Relaxed point defects in CuNa3Nb4La8O24 (P-1)

Each is one defect in a periodic cell, named by the atoms that it adds and removes. Nearby atoms may have rearranged, and its site needn't be the most stable one. Unless it was free, the lattice is the bulk crystal's, which may come from another functional.

One O vacancy (Cu2La16Na6Nb8O47, charge +2), loosely relaxed in r2SCAN:
79
Lattice="7.8434 -8.205 0.0141 8.1608 0.0883 -8.0744 0.4901 8.1472 8.0919" pbc="T T T"
La 14.39 -5.877 -6
La 10.569 -1.848 -6.008
O 8.573 -0.586 -5.96
O 12.341 -4.649 -5.917
O 6.313 0.378 -4.621
O 8.704 1.906 -4.627
O 12.678 -2.163 -4.497
O 10.245 -3.561 -4.372
Na 11.914 -8.127 -4.039
Nb 12.146 -4.066 -4.015
Nb 8.206 0.056 -4.036
Na 12.312 0.085 -3.975
Na 8.464 4.117 -4.011
O 14.049 -4.534 -3.638
O 11.599 -5.943 -3.53
O 7.674 -1.811 -3.513
O 10.081 -0.371 -3.516
O 11.955 -3.466 -2.109
La 9.894 -2.268 -2.075
O 7.88 0.703 -2.147
La 9.788 -6.405 -2.032
La 14.111 -2.323 -1.968
La 5.874 1.969 -1.987
O 8.611 -4.359 -1.897
La 5.926 -2.381 -1.936
O 4.775 -0.259 -1.903
O 9.195 3.859 -1.861
O 13 -0.228 -1.825
La 10.074 1.612 -1.753
O 2.236 -0.446 -0.57
O 6.127 -4.495 -0.492
O 6.601 3.669 -0.547
O 10.498 -0.59 -0.446
Cu 7.625 -0.205 -0.384
O 3.692 1.927 -0.403
O 8.104 6.059 -0.399
O 7.79 -2.157 -0.343
O 11.893 1.887 -0.251
Nb 8.05 -4.121 0.001
Nb 4.128 -0.009 -0.032
Nb 8.517 4.115 -0.005
Nb 12.382 -0.034 0.07
Na 4.382 4.137 0.1
Cu 0.555 0.156 0.304
O 8.344 -6.052 0.395
O 4.541 -1.911 0.425
O 8.857 2.195 0.426
O 9.961 -3.745 0.508
O 12.885 -1.916 0.46
O 6.012 0.566 0.456
O 14.261 0.558 0.502
O 10.365 4.573 0.611
La 6.945 6.561 1.78
O 7.482 -3.824 1.912
La 10.187 -1.782 1.861
O 11.688 0.126 1.945
O 3.517 0.256 1.874
La 2.381 2.314 1.908
O 7.798 4.381 1.863
La 6.708 2.227 2.034
La 10.669 2.321 2.019
La 6.287 -1.825 2.067
O 8.288 -0.503 2.131
O 4.601 3.375 2.293
O 8.846 1.893 3.558
O 2.598 4.715 3.574
O 6.358 0.648 3.827
Na 8.467 4.127 4.019
Nb 8.239 0.041 4.069
Nb 4.26 3.834 4.185
O 10.154 -0.464 4.375
O 7.701 -1.869 4.508
O 6.186 3.801 4.538
O 3.75 2.16 4.808
O 4.166 5.026 5.778
O 8.146 0.557 6.004
La 2.019 6.018 5.967
La 6.165 1.721 6.194
Na 4.361 4.04 8.027

One La vacancy (Cu2La15Na6Nb8O48, charge -3), loosely relaxed in r2SCAN:
79
Lattice="7.8434 -8.205 0.0141 8.1608 0.0883 -8.0744 0.4901 8.1472 8.0919" pbc="T T T"
Na 12.142 -4.029 -8.013
La 10.371 -1.757 -6.054
La 14.506 -5.966 -6.031
O 12.407 -4.848 -5.87
O 8.343 -0.521 -5.933
O 10.246 -3.636 -4.581
O 12.666 -2.221 -4.64
O 8.803 1.897 -4.514
O 6.321 0.741 -4.255
Na 12.003 -8.128 -4.079
Nb 12.121 -4.09 -4.032
Na 8.029 -4.034 -4.016
Na 16.237 -4.039 -4.019
Nb 8.109 -0.058 -4.049
Na 12.323 0.016 -4.034
O 10.076 -0.476 -3.688
O 14.026 -4.457 -3.514
O 11.576 -5.889 -3.355
O 7.731 -1.845 -3.343
O 11.876 -3.305 -2.183
O 8.012 0.637 -2.102
La 14.081 -2.307 -2.005
La 9.87 -2.097 -1.956
La 10.148 1.791 -2.028
La 6.036 1.87 -2.02
La 9.747 -6.534 -1.861
La 5.851 -2.345 -1.948
O 4.806 -0.234 -1.878
O 12.998 -0.244 -1.882
O 9.096 3.892 -1.908
O 8.786 -4.345 -1.837
O 6.2 -4.526 -0.571
O 10.425 -0.299 -0.555
O 8.195 6.069 -0.598
O 2.311 -0.495 -0.535
O 6.544 3.738 -0.477
O 7.681 -2.156 -0.372
O 3.743 1.919 -0.369
O 11.943 1.967 -0.438
Nb 8.093 -4.086 0.017
Na 12.148 -4.076 0.012
Nb 4.167 0.007 0.015
Nb 8.416 4.181 0.02
Nb 12.361 0.002 0.066
Cu 8.438 0.122 0.228
O 8.872 2.198 0.239
O 4.621 -1.915 0.362
O 12.515 -1.874 0.366
O 14.236 0.725 0.36
O 10.408 4.675 0.446
O 8.487 -5.987 0.459
O 6.061 0.526 0.519
Cu 7.738 7.574 0.503
O 9.944 -3.58 0.601
O 7.37 -3.866 1.897
O 3.506 0.211 1.893
O 11.696 0.344 1.898
La 10.58 2.46 1.903
O 8.106 4.194 1.891
La 6.368 -1.717 1.994
La 10.648 -1.872 2.127
O 8.574 -0.673 2.112
La 2.405 2.324 2.087
La 6.648 2.292 2.066
O 4.584 3.424 2.158
O 8.824 1.826 3.401
O 6.387 0.42 3.533
O 2.454 4.474 3.622
O 4.734 5.967 3.672
Nb 4.416 4.118 4.031
Nb 8.288 0.011 4.055
O 6.297 3.583 4.417
O 7.692 -1.87 4.493
O 10.168 -0.465 4.537
O 3.82 2.175 4.537
O 8.011 0.744 5.852
O 4.196 4.606 5.986
La 5.912 1.845 6.082
La 2.165 5.865 6.07

One Cu vacancy (CuLa16Na6Nb8O48, charge -1), relaxed in r2SCAN:
79
Lattice="7.8434 -8.205 0.0141 8.1608 0.0883 -8.0744 0.4901 8.1472 8.0919" pbc="T T T"
La 14.468 -5.933 -6.05
La 10.471 -1.801 -6.045
O 12.374 -4.789 -5.893
O 8.45 -0.676 -5.846
O 12.667 -2.21 -4.574
O 10.232 -3.618 -4.503
O 6.323 0.499 -4.462
O 8.763 1.9 -4.543
Nb 12.12 -4.099 -4.028
Nb 8.21 0.01 -4.007
O 14.027 -4.527 -3.586
O 10.122 -0.393 -3.563
O 11.56 -5.919 -3.407
O 7.713 -1.834 -3.397
O 11.905 -3.366 -2.154
O 7.976 0.678 -2.093
La 5.88 -2.353 -1.957
La 14.075 -2.3 -2.008
La 9.867 -2.19 -1.99
La 10.166 1.759 -1.978
La 5.951 1.879 -2.035
La 9.723 -6.504 -1.852
O 8.696 -4.35 -1.852
O 4.813 -0.254 -1.878
O 12.994 -0.208 -1.868
O 9.084 3.864 -1.883
O 2.296 -0.48 -0.556
O 6.165 -4.55 -0.512
O 10.433 -0.415 -0.498
O 6.533 3.605 -0.498
O 7.672 -2.137 -0.365
O 3.752 1.911 -0.374
O 11.955 1.96 -0.4
O 8.009 5.997 -0.432
Nb 8.072 -4.078 0.033
Nb 4.142 -0.014 -0.001
Cu 8.246 0.013 0.011
Nb 12.35 0.045 0.026
Na 4.326 4.117 0.006
Nb 8.421 4.107 -0.006
O 4.54 -1.93 0.424
O 12.741 -1.88 0.398
O 8.819 2.166 0.393
O 8.485 -5.967 0.459
O 9.961 -3.574 0.521
O 6.059 0.444 0.527
O 10.329 4.581 0.537
O 14.196 0.508 0.583
O 7.409 -3.834 1.909
O 3.501 0.237 1.894
O 11.68 0.282 1.904
O 7.797 4.379 1.878
La 6.77 6.531 1.878
La 6.327 -1.73 2.006
La 6.628 2.22 2.018
La 2.418 2.328 2.033
La 10.612 2.38 1.982
La 10.54 -1.85 2.059
O 8.515 -0.648 2.121
O 4.588 3.394 2.179
O 8.783 1.863 3.426
O 4.931 5.947 3.429
O 6.371 0.425 3.593
O 2.468 4.553 3.608
Na 4.166 -0.029 4.049
Nb 8.284 0.018 4.034
Na 0.245 4.073 4.043
Nb 4.374 4.127 4.054
Na 8.493 4.089 4.059
Na 4.57 8.189 4.052
O 10.171 -0.471 4.488
O 6.262 3.647 4.527
O 7.732 -1.871 4.571
O 3.825 2.239 4.6
O 8.045 0.705 5.874
O 4.119 4.819 5.918
La 6.022 1.831 6.068
La 2.027 5.964 6.077
Na 4.412 4.043 8.096

One Nb vacancy (Cu2La16Na6Nb7O48, charge -5), relaxed in r2SCAN:
79
Lattice="7.8434 -8.205 0.0141 8.1608 0.0883 -8.0744 0.4901 8.1472 8.0919" pbc="T T T"
La 14.621 -5.74 -6.429
La 10.574 -1.775 -5.991
O 12.4 -4.738 -5.892
O 8.47 -0.726 -5.892
O 10.238 -3.675 -4.575
O 12.68 -2.185 -4.581
O 6.349 0.574 -4.592
O 8.891 1.864 -4.572
Na 8.011 -3.936 -4.146
Nb 12.126 -4.05 -4.025
Na 4.091 -0.01 -3.973
Nb 8.203 0.053 -4.032
Na 8.398 4.043 -3.919
O 11.569 -5.914 -3.467
O 14.013 -4.425 -3.475
O 7.516 -1.758 -3.492
O 10.058 -0.466 -3.469
O 11.85 -3.363 -2.156
O 7.937 0.832 -2.172
La 5.833 1.879 -2.075
O 8.476 -4.264 -2.028
La 14.045 -2.287 -1.988
La 10.199 1.647 -1.978
La 9.53 -6.172 -1.855
O 12.919 -0.183 -1.897
La 6.044 -2.61 -1.757
O 4.857 -0.327 -1.834
O 9.199 3.828 -1.822
La 9.632 -2.357 -1.619
O 6.582 3.692 -0.612
O 5.865 -4.688 -0.48
O 2.28 -0.646 -0.485
O 3.69 1.914 -0.509
O 10.479 -0.446 -0.382
O 8.139 6.077 -0.442
O 7.603 -1.788 -0.331
O 11.87 1.938 -0.299
Cu 7.907 0.203 -0.135
Nb 4.125 0.007 0.005
Nb 12.371 0.023 0.022
Na 4.446 4.103 0.018
Nb 8.449 4.126 0.015
Na 12.452 4.148 0.012
Cu 0.341 -0.183 0.146
O 12.871 -1.892 0.343
O 8.49 -6.397 0.357
O 14.263 0.492 0.428
O 10.225 -3.503 0.504
O 4.557 -1.9 0.52
O 5.968 0.657 0.502
O 8.758 2.174 0.473
O 10.316 4.558 0.64
O 3.391 0.342 1.846
La 2.208 2.624 1.771
La 6.558 -2.01 1.882
O 11.822 0.229 1.942
O 7.698 4.424 1.851
La 10.507 -1.876 2.013
La 10.696 2.333 2.034
La 6.698 6.604 2.008
O 7.612 -3.919 2.053
La 6.656 2.221 2.108
O 8.51 -0.606 2.172
O 4.592 3.316 2.203
O 4.861 5.913 3.36
O 8.847 1.864 3.535
O 2.463 4.54 3.638
O 6.397 0.492 3.687
Na 4.155 0.025 3.986
Nb 8.292 -0.02 4.061
Nb 4.369 4.082 4.052
O 10.185 -0.534 4.433
O 6.275 3.622 4.466
O 7.734 -1.904 4.585
O 3.876 2.25 4.744
O 8.073 0.567 5.948
O 4.148 4.846 5.901
La 2.082 5.94 5.997
La 6.073 1.832 6.105

One interstitial O atom (Cu2La16Na6Nb8O49, charge -2), loosely relaxed in r2SCAN:
81
Lattice="7.8434 -8.205 0.0141 8.1608 0.0883 -8.0744 0.4901 8.1472 8.0919" pbc="T T T"
Na 12.098 -4.038 -7.991
La 14.39 -5.963 -6.081
La 10.332 -1.758 -6.107
O 8.262 -0.54 -5.998
O 12.376 -4.813 -5.875
O 10.212 -3.688 -4.63
O 12.694 -2.251 -4.611
O 8.84 1.897 -4.482
O 6.291 0.558 -4.395
Nb 8.2 0.01 -4.076
Na 11.916 -8.123 -3.983
Na 8.017 -4.037 -4.004
Nb 12.059 -4.042 -4.001
Na 16.168 -4.034 -4.035
O 9.993 -0.753 -4.006
Na 12.267 -0.079 -3.856
O 13.964 -4.55 -3.49
O 11.51 -5.919 -3.446
O 7.554 -1.8 -3.431
O 11.782 -3.302 -2.179
O 8.149 0.652 -2.156
La 10.186 2.047 -2.072
La 9.724 -2.017 -1.958
La 6.085 1.832 -1.995
La 9.765 -6.462 -1.906
La 14.115 -2.476 -1.947
La 5.825 -2.371 -1.913
O 4.813 -0.216 -1.861
O 11.072 -0.045 -1.864
O 8.732 -4.337 -1.803
O 8.82 3.985 -1.847
O 13.472 -0.308 -1.743
O 6.151 -4.629 -0.454
O 2.278 -0.526 -0.51
O 7.61 -2.22 -0.354
Cu 15.799 -0.119 -0.374
O 6.487 3.621 -0.421
O 3.688 1.912 -0.344
O 11.934 1.912 -0.343
O 8.079 6.084 -0.298
Nb 12.141 -0.099 -0.188
Na 12.081 -4.085 0.003
Nb 4.139 0.005 0.024
Nb 8.078 -4.115 0.074
O 10.264 -1.021 0.121
Nb 8.391 4.159 0.119
O 12.787 -1.947 0.339
O 4.567 -1.928 0.367
Cu 8.976 0.342 0.397
O 8.412 -6.045 0.484
O 8.719 2.207 0.506
O 10.318 4.506 0.48
O 6.006 0.503 0.567
O 14.173 0.487 0.601
O 9.907 -3.772 0.75
O 7.334 -3.839 1.932
O 3.509 0.2 1.913
O 11.784 0.2 1.874
La 6.32 -1.713 1.964
La 2.399 2.302 2.01
La 10.732 2.294 2.036
O 7.728 4.445 1.952
La 6.57 6.604 1.968
La 6.6 2.237 2.081
La 10.562 -1.9 2.233
O 8.48 -0.672 2.232
O 4.567 3.46 2.198
O 8.811 1.848 3.532
O 6.369 0.44 3.65
O 4.867 5.949 3.6
O 2.434 4.44 3.8
Nb 8.249 0.008 4.091
Nb 4.38 4.067 4.092
O 10.176 -0.478 4.531
O 6.273 3.633 4.532
O 3.903 2.163 4.564
O 7.765 -1.874 4.657
O 8.09 0.666 6.003
O 4.099 4.651 6.005
La 5.976 1.827 6.135
La 2.047 5.919 6.073

One interstitial Na atom (Cu2La16Na7Nb8O48, charge +1), loosely relaxed in r2SCAN:
81
Lattice="7.8434 -8.205 0.0141 8.1608 0.0883 -8.0744 0.4901 8.1472 8.0919" pbc="T T T"
La 14.385 -5.905 -5.894
O 12.329 -4.701 -5.855
La 10.638 -1.938 -5.881
O 8.505 -0.873 -5.685
O 12.702 -2.228 -4.455
O 8.787 1.862 -4.527
O 10.235 -3.665 -4.339
O 6.384 0.475 -4.343
Na 8.024 -4.004 -3.995
Na 4.114 0.033 -3.979
Na 8.437 4.138 -4.002
Nb 12.113 -4.153 -3.942
Nb 8.285 -0.004 -3.934
O 14.044 -4.585 -3.563
O 11.618 -5.992 -3.442
O 10.184 -0.389 -3.435
O 7.752 -1.827 -3.255
O 11.906 -3.462 -2.08
La 9.786 -6.397 -1.959
La 14.099 -2.479 -2.03
O 8.056 0.681 -2
La 5.902 -2.329 -1.891
La 9.875 -2.21 -1.899
La 6 1.842 -1.949
La 10.217 1.781 -1.9
O 9.139 3.894 -1.857
O 8.669 -4.33 -1.797
O 4.84 -0.258 -1.812
O 13.259 -0.239 -1.807
Cu 15.325 -0.25 -0.807
O 2.308 -0.399 -0.744
O 6.168 -4.508 -0.493
O 12.15 1.924 -0.451
O 6.614 3.663 -0.493
O 8.16 6.1 -0.452
O 10.605 -0.427 -0.445
O 3.754 1.947 -0.365
O 7.669 -2.13 -0.244
Cu 7.846 -0.093 -0.164
Na 3.938 -4.089 0.031
Nb 4.091 0.027 0.034
Nb 12.447 0.002 0.032
Nb 8.527 4.16 0.035
Nb 8.046 -4.095 0.086
Na 4.36 4.131 0.059
O 12.828 -1.903 0.44
O 8.891 2.241 0.425
O 8.495 -5.962 0.517
O 9.95 -3.555 0.573
O 4.476 -1.88 0.559
Na 0.745 0.102 0.623
O 6.004 0.492 0.571
O 10.391 4.563 0.634
O 14.398 0.409 0.771
O 3.246 0.262 1.853
O 11.845 0.313 1.917
O 7.834 4.398 1.896
O 7.397 -3.87 1.974
La 6.683 2.277 2.018
La 10.637 2.325 2.032
La 6.348 -1.762 2.062
La 10.531 -1.763 2.058
O 8.494 -0.53 2.107
La 2.456 2.48 2.095
La 6.719 6.469 2.067
O 4.643 3.451 2.2
O 4.878 6.018 3.498
O 6.384 0.526 3.624
O 8.849 1.912 3.563
O 2.481 4.612 3.628
Nb 8.278 0.04 4.008
Na 4.196 -0.006 4.092
Nb 4.396 4.181 4.061
O 10.176 -0.47 4.383
O 7.719 -1.852 4.509
O 6.3 3.757 4.481
O 3.85 2.276 4.604
O 8.087 0.689 5.939
O 4.163 4.791 5.948
La 5.984 1.98 5.983
La 2.097 5.963 5.959

One interstitial La atom (Cu2La17Na6Nb8O48, charge +3), loosely relaxed in r2SCAN:
81
Lattice="7.8434 -8.205 0.0141 8.1608 0.0883 -8.0744 0.4901 8.1472 8.0919" pbc="T T T"
Na 12.051 -4.045 -7.943
La 14.433 -5.816 -6.11
O 8.427 -0.352 -6.078
La 10.458 -1.683 -6.042
O 12.361 -4.722 -5.853
O 8.792 2.073 -4.65
O 12.585 -2.146 -4.484
O 6.336 0.612 -4.503
O 10.231 -3.554 -4.436
Nb 8.282 0.249 -4.189
Nb 12.159 -4.045 -3.994
Na 7.956 -4.066 -3.948
O 10.079 -0.443 -3.87
Na 12.321 0.021 -3.91
Na 4.177 0.057 -3.829
O 14.066 -4.394 -3.611
O 7.586 -1.726 -3.614
O 11.625 -5.899 -3.416
La 9.919 -2.24 -2.286
O 8.144 1.032 -2.175
O 11.936 -3.424 -2.1
Cu 7.253 -0.641 -1.986
La 5.966 2.105 -2.005
La 10.293 2.144 -2.028
La 5.679 -2.7 -1.851
La 14.143 -2.33 -1.911
La 9.83 -6.444 -1.849
O 8.744 -4.327 -1.847
O 5.229 -0.261 -1.768
O 13.069 -0.294 -1.774
O 8.935 4.017 -1.764
O 10.522 -0.314 -0.987
O 7.746 -2.07 -0.571
O 6.209 -4.6 -0.46
O 2.469 -0.423 -0.525
O 3.931 1.91 -0.393
O 12.021 1.974 -0.396
O 6.512 3.774 -0.419
O 8.013 6.161 -0.188
Nb 8.182 -4.028 0.046
Nb 4.312 -0.009 0.02
Nb 12.264 0.036 0.02
Cu 16.096 -0.008 -0.037
Na 12.154 -3.986 0.081
Nb 8.371 4.252 0.156
La 8.641 0.045 0.332
O 8.558 -5.928 0.404
O 4.596 -1.96 0.416
O 8.814 2.31 0.538
O 14.147 0.518 0.613
O 10.307 4.658 0.603
O 9.966 -3.551 0.668
O 12.61 -1.784 0.737
O 6.249 0.417 0.738
O 11.032 0.298 1.618
O 7.382 -3.755 1.849
O 3.726 0.25 1.905
La 2.486 2.279 1.98
O 7.755 4.393 2.032
La 10.607 2.549 2.138
La 6.205 -1.772 2.199
O 4.548 3.548 2.225
La 6.723 6.535 2.184
La 6.538 2.268 2.258
La 10.7 -1.971 2.352
O 8.5 -0.951 2.403
O 8.784 1.803 3.544
O 6.429 0.41 3.801
O 2.434 4.436 3.815
O 4.881 5.923 3.765
Na 8.081 -4.042 4.043
Nb 4.324 3.993 4.141
Nb 8.325 -0.037 4.201
O 3.87 2.106 4.507
O 10.253 -0.464 4.588
O 6.235 3.548 4.584
O 7.8 -1.886 4.808
O 8.159 0.563 6.131
O 3.986 4.498 6.062
La 6.06 1.729 6.168
La 2.07 5.961 6.183

One interstitial Cu atom (Cu3La16Na6Nb8O48, charge +1), loosely relaxed in r2SCAN:
81
Lattice="7.8434 -8.205 0.0141 8.1608 0.0883 -8.0744 0.4901 8.1472 8.0919" pbc="T T T"
La 14.423 -5.894 -5.996
La 10.576 -1.864 -5.954
O 12.349 -4.752 -5.881
O 8.49 -0.709 -5.873
O 12.712 -2.229 -4.514
O 6.356 0.463 -4.491
O 8.8 1.901 -4.505
O 10.239 -3.66 -4.443
Nb 12.123 -4.132 -3.99
Na 8.016 -4.049 -4.008
Nb 8.238 0.03 -3.966
Na 4.1 0.069 -4.017
O 14.038 -4.556 -3.567
O 10.137 -0.445 -3.572
O 11.623 -5.956 -3.407
O 7.702 -1.828 -3.423
O 11.883 -3.401 -2.129
La 14.046 -2.385 -2.059
O 8.003 0.68 -2.11
La 9.849 -2.201 -1.986
La 10.169 1.83 -2.001
La 5.985 1.879 -1.968
La 9.8 -6.45 -1.919
La 5.895 -2.281 -1.919
O 13.023 -0.226 -1.857
O 9.1 3.914 -1.865
O 8.716 -4.343 -1.82
O 4.755 -0.233 -1.83
Cu 15.63 -0.238 -0.679
O 6.17 -4.558 -0.48
O 2.229 -0.422 -0.53
O 10.44 -0.412 -0.471
O 6.552 3.679 -0.517
O 11.977 1.957 -0.422
O 8.04 6.067 -0.422
O 7.677 -2.177 -0.337
O 3.739 1.949 -0.345
Na 3.937 -4.084 0.035
Na 12.175 -4.066 0.035
Nb 12.342 0.024 0.004
Nb 8.443 4.153 0.025
Nb 8.062 -4.076 0.05
Nb 4.173 0.05 0.075
O 12.737 -1.874 0.446
Cu 8.682 0.199 0.356
O 8.792 2.211 0.396
O 8.466 -6.014 0.494
O 4.509 -1.887 0.493
O 9.952 -3.608 0.606
O 6.023 0.503 0.551
O 14.267 0.5 0.558
O 10.335 4.583 0.572
Cu 0.9 0.29 0.746
O 7.41 -3.848 1.939
O 3.449 0.283 1.924
O 11.751 0.31 1.901
O 7.805 4.403 1.898
La 6.354 -1.742 2.02
La 10.63 2.384 1.995
La 6.724 6.509 2.001
La 10.587 -1.845 2.087
O 8.535 -0.634 2.149
La 6.642 2.27 2.063
La 2.468 2.453 2.101
O 4.625 3.5 2.197
O 8.807 1.874 3.474
O 4.918 6.014 3.513
O 6.385 0.452 3.596
O 2.491 4.611 3.678
Nb 8.28 0.026 4.044
Na 4.181 -0.017 4.065
Na 0.257 4.091 4.062
Nb 4.414 4.179 4.078
O 10.17 -0.422 4.526
O 6.29 3.684 4.505
O 7.738 -1.85 4.569
O 3.825 2.273 4.572
O 8.017 0.756 5.924
O 4.185 4.788 5.968
La 5.931 1.928 6.051
La 2.116 5.956 6.053

One interstitial Nb atom (Cu2La16Na6Nb9O48, charge +5), loosely relaxed in r2SCAN:
81
Lattice="7.8434 -8.205 0.0141 8.1608 0.0883 -8.0744 0.4901 8.1472 8.0919" pbc="T T T"
Nb 8.807 0.382 -7.151
La 14.119 -5.882 -5.866
O 12.186 -4.509 -5.865
La 10.692 -2.11 -5.95
O 8.564 -1.045 -5.821
O 8.659 1.506 -5.294
O 12.716 -2.201 -4.428
O 6.328 0.468 -4.299
O 10.193 -3.604 -4.205
Na 8.007 -4.032 -4.022
Na 4.084 0.056 -4
Na 12.332 0.064 -3.984
Nb 12.074 -4.101 -3.888
Nb 8.234 0.015 -3.906
O 14.02 -4.615 -3.604
O 11.617 -5.97 -3.523
O 7.7 -1.781 -3.351
O 10.124 -0.285 -3.407
O 8.074 1 -2.258
O 11.915 -3.428 -2.053
La 14.162 -2.53 -2.075
La 9.778 -6.36 -2.025
La 9.847 -2.247 -1.979
La 5.928 1.849 -1.987
La 5.8 -2.259 -1.93
La 10.291 1.893 -1.917
O 9.147 3.927 -1.923
O 8.638 -4.321 -1.82
O 4.466 -0.254 -1.774
O 13.501 -0.241 -1.672
Cu 15.472 -0.277 -0.91
O 6.145 -4.536 -0.489
O 1.841 -0.368 -0.516
O 12.27 1.887 -0.474
O 6.614 3.618 -0.536
O 8.151 6.036 -0.481
O 10.547 -0.382 -0.448
O 7.592 -2.156 -0.315
O 3.678 1.978 -0.323
Nb 7.975 -4.009 0.042
Nb 12.362 -0.051 -0.039
Nb 8.503 4.139 -0.012
Na 4.404 4.172 0.027
Nb 4.051 0.078 0.098
O 8.617 -6.069 0.295
O 8.908 2.168 0.305
O 12.859 -1.877 0.469
Cu 8.705 0.287 0.514
O 9.913 -3.533 0.574
O 4.378 -1.846 0.558
O 5.831 0.471 0.638
O 10.386 4.436 0.586
O 15.134 0.339 0.885
O 2.793 0.272 1.712
O 12.17 0.408 1.846
O 7.391 -4.002 1.92
O 7.861 4.35 1.859
La 6.669 2.286 2.023
La 10.651 2.329 2.026
La 2.515 2.676 1.974
La 6.332 -1.78 2.058
La 10.619 -1.809 2.13
O 8.517 -0.736 2.091
La 6.694 6.357 2.139
O 4.689 3.574 2.18
O 8.803 1.864 3.418
O 6.381 0.431 3.531
O 2.485 4.574 3.616
O 4.861 6.041 3.587
Nb 8.264 0.005 3.99
Na 0.256 4.047 4.017
Nb 4.417 4.165 4.09
O 10.18 -0.46 4.351
O 7.753 -1.882 4.502
O 3.902 2.262 4.545
O 6.317 3.804 4.473
O 8.089 0.762 5.828
La 6.026 2.004 5.961
O 4.154 4.744 5.969
La 2.105 5.966 5.951
Na 4.425 4.031 8.083

One interstitial Nb atom (Cu2La16Na6Nb9O48, charge +4, atomic moments summing to 0.9 μB), loosely relaxed in r2SCAN:
81
Lattice="7.8434 -8.205 0.0141 8.1608 0.0883 -8.0744 0.4901 8.1472 8.0919" pbc="T T T"
La 14.146 -5.911 -5.879
O 12.199 -4.523 -5.867
La 10.695 -2.104 -5.94
O 8.554 -1.056 -5.747
O 8.669 1.523 -5.241
O 12.73 -2.206 -4.431
O 6.329 0.461 -4.276
O 10.201 -3.61 -4.21
Na 8.007 -4.013 -4.032
Na 4.084 0.043 -3.993
Nb 12.084 -4.105 -3.892
Nb 8.247 0.007 -3.898
O 14.023 -4.622 -3.597
O 11.609 -5.972 -3.518
O 10.134 -0.286 -3.358
O 7.707 -1.782 -3.318
O 8.077 1.018 -2.253
O 11.922 -3.424 -2.058
La 14.158 -2.507 -2.08
La 9.757 -6.36 -2.026
La 5.932 1.835 -1.99
La 5.806 -2.275 -1.921
La 9.84 -2.25 -1.939
La 10.297 1.88 -1.923
O 9.161 3.921 -1.922
O 8.627 -4.311 -1.85
O 4.484 -0.246 -1.775
O 13.487 -0.233 -1.675
Cu 15.482 -0.256 -0.856
O 6.097 -4.451 -0.547
O 1.88 -0.344 -0.521
O 12.279 1.893 -0.458
O 6.617 3.611 -0.538
O 8.159 6.025 -0.509
O 10.565 -0.376 -0.421
O 7.576 -2.14 -0.323
O 3.635 1.981 -0.318
Nb 7.96 -4.035 0.021
Nb 12.387 -0.045 -0.022
Nb 8.501 4.138 -0.018
Na 4.412 4.168 0.02
Nb 4.06 0.078 0.101
O 8.491 -6.003 0.249
O 8.92 2.167 0.309
O 9.914 -3.492 0.522
O 12.863 -1.882 0.459
O 4.38 -1.847 0.543
Cu 8.713 0.294 0.532
O 5.836 0.494 0.629
O 10.382 4.442 0.597
O 15.091 0.334 0.915
Nb 0.723 0.299 0.962
O 2.88 0.244 1.763
O 7.387 -3.989 1.912
O 12.158 0.403 1.867
La 2.473 2.665 1.909
O 7.855 4.354 1.852
La 6.341 -1.8 2.021
La 6.666 2.298 2.035
La 10.658 2.336 2.031
La 10.628 -1.826 2.113
O 8.526 -0.739 2.088
La 6.707 6.392 2.126
O 4.662 3.527 2.17
O 8.811 1.861 3.434
O 6.382 0.417 3.514
O 2.475 4.552 3.589
O 4.851 6.022 3.562
Nb 8.256 -0.004 3.987
Na 0.258 4.029 4.015
Na 4.162 -0.01 4.058
Nb 4.398 4.145 4.075
O 10.178 -0.465 4.352
O 6.308 3.784 4.444
O 7.759 -1.895 4.49
O 3.921 2.249 4.581
O 8.078 0.723 5.828
O 4.132 4.752 5.949
La 6.035 2.013 5.972
La 2.101 5.97 5.955
Na 4.405 4.043 8.077

O in place of one Na atom (Cu2La16Na5Nb8O49, charge -1), loosely relaxed in r2SCAN:
80
Lattice="7.8434 -8.205 0.0141 8.1608 0.0883 -8.0744 0.4901 8.1472 8.0919" pbc="T T T"
La 10.462 -1.805 -6.084
La 14.417 -5.956 -5.99
O 12.399 -4.767 -5.905
O 8.487 -0.571 -5.874
O 12.628 -2.177 -4.707
O 8.737 1.945 -4.627
O 10.242 -3.6 -4.492
O 6.325 0.481 -4.457
Nb 12.156 -4.001 -4.058
Na 8.038 -4.075 -4.015
Na 12.352 0.019 -4.012
Na 4.125 0.065 -4.023
Nb 8.244 0.108 -4.026
O 14.039 -4.465 -3.552
O 11.589 -5.884 -3.462
O 7.723 -1.787 -3.478
O 10.118 -0.312 -3.494
O 11.926 -3.3 -2.219
La 5.788 -2.329 -2.119
O 7.949 0.874 -2.132
La 9.891 -2.198 -1.997
La 5.814 2.002 -1.956
La 9.774 -6.429 -1.931
O 8.692 -4.318 -1.87
O 13.103 -0.277 -1.871
O 4.783 -0.236 -1.894
La 10.21 1.744 -1.874
La 14.094 -2.43 -1.802
O 9.158 3.875 -1.85
O 6.075 -4.567 -0.603
Cu 7.674 -0.251 -0.616
O 2.249 -0.504 -0.484
O 10.613 -0.404 -0.515
O 6.669 3.642 -0.48
O 7.459 -2.146 -0.39
Cu 16.007 -0.22 -0.431
O 3.757 1.853 -0.429
O 12.086 1.946 -0.411
O 8.19 6.043 -0.294
Nb 7.853 -4.122 -0.071
Nb 4.107 -0.043 -0.012
Nb 12.446 0.035 0.01
Nb 8.542 4.076 0.041
O 8.519 -5.902 0.367
O 9.586 -3.002 0.361
O 4.537 -1.946 0.373
O 12.975 -1.823 0.444
O 6.069 0.442 0.523
O 14.403 0.583 0.477
O 8.945 2.189 0.45
O 10.435 4.554 0.567
O 10.779 -3.828 0.653
O 7.35 -3.873 1.853
La 6.337 -1.715 1.939
O 3.548 0.221 1.892
O 11.877 0.298 1.919
La 2.48 2.335 1.926
O 7.897 4.341 1.933
La 6.718 2.196 2.017
La 6.829 6.446 2.031
La 10.741 -1.872 2.071
La 10.699 2.347 2.069
O 8.587 -0.779 2.228
O 4.685 3.246 2.256
O 8.886 1.813 3.549
O 5.005 5.903 3.537
O 6.45 0.407 3.617
O 2.521 4.505 3.585
Nb 8.359 -0.09 4.032
Nb 4.389 3.996 4.044
Na 8.114 -4.114 4.051
O 10.257 -0.491 4.512
O 6.309 3.602 4.501
O 7.799 -1.882 4.747
O 3.867 2.174 4.677
O 4.142 4.729 5.92
O 8.135 0.668 5.968
La 6.04 1.761 5.991
La 2.123 5.921 6.069
Na 4.434 4.027 8.089
